Relaxed point defects in Ag6GeSO8 (I41/amd)

Each is one defect in a periodic cell, named by the atoms that it adds and removes. Nearby atoms may have rearranged, and its site needn't be the most stable one. Unless it was free, the lattice is the bulk crystal's, which may come from another functional.

Mn in place of one Ge atom (Ag24Ge3MnO32S4, charge +1), relaxed in r2SCAN:
64
Lattice="-6.981 -6.981 0 6.981 -6.981 0 3.4905 -3.4905 9.1498" pbc="T T T"
Ag 1.445 -10.46 0.006
Ag -1.461 -10.449 0.007
Ag -1.44 -6.999 0.009
O -1.4 -8.725 1.326
O 1.398 -8.728 1.301
O 5.502 -8.724 1.288
O 1.465 -1.741 1.28
O 3.483 -11.004 1.433
O -3.48 -6.459 1.434
O 3.485 -6.453 1.433
O 3.507 -4.018 1.434
Ag 0.006 -5.19 1.933
Ag 0.005 -12.275 1.951
Mn 0.007 -8.728 2.302
S -3.49 -5.24 2.283
S 3.492 -5.237 2.283
Ge -0.004 -1.75 2.286
Ag -3.547 -8.723 2.62
Ag 3.54 -8.728 2.638
O 2.273 -12.212 3.133
O -2.273 -5.249 3.135
O 2.275 -5.243 3.132
O 4.71 -5.229 3.136
O 0.005 -10.139 3.27
O 0.005 -7.323 3.277
O 6.984 -7.264 3.293
O 0 -3.226 3.28
Ag 1.733 -14.239 4.592
Ag -1.738 -10.189 4.564
Ag 1.746 -10.167 4.562
Ag 5.25 -10.2 4.59
Ag -1.742 -7.276 4.563
Ag 1.737 -7.272 4.578
Ag 5.256 -7.245 4.603
Ag 1.728 -3.226 4.59
O 3.485 -14.243 5.856
O -3.495 -10.2 5.854
O 3.496 -10.187 5.861
O 3.498 -7.241 5.865
O 5.749 -12.274 5.98
O -1.192 -12.155 6.028
O 1.229 -12.157 5.976
O 1.19 -5.287 6.02
Ag 6.981 -8.724 6.539
Ag 0.007 -8.729 6.557
Ge 3.481 -15.713 6.863
S 0.036 -12.175 6.858
Ge 3.505 -8.716 6.866
S -0.035 -5.273 6.856
Ag 3.483 -12.215 7.177
Ag 3.486 -5.232 7.192
O 0.057 -13.405 7.689
O 0.058 -10.982 7.741
O 6.93 -11.028 7.69
O -0.049 -6.47 7.735
O 2.013 -15.707 7.873
O -2.029 -8.726 7.868
O 2.034 -8.727 7.872
O 4.978 -8.724 7.868
Ag -2.018 -10.479 9.132
Ag 4.945 -10.493 9.142
Ag 8.987 -10.486 9.13
Ag 2.018 -6.969 9.134
Ag 4.977 -6.961 9.123
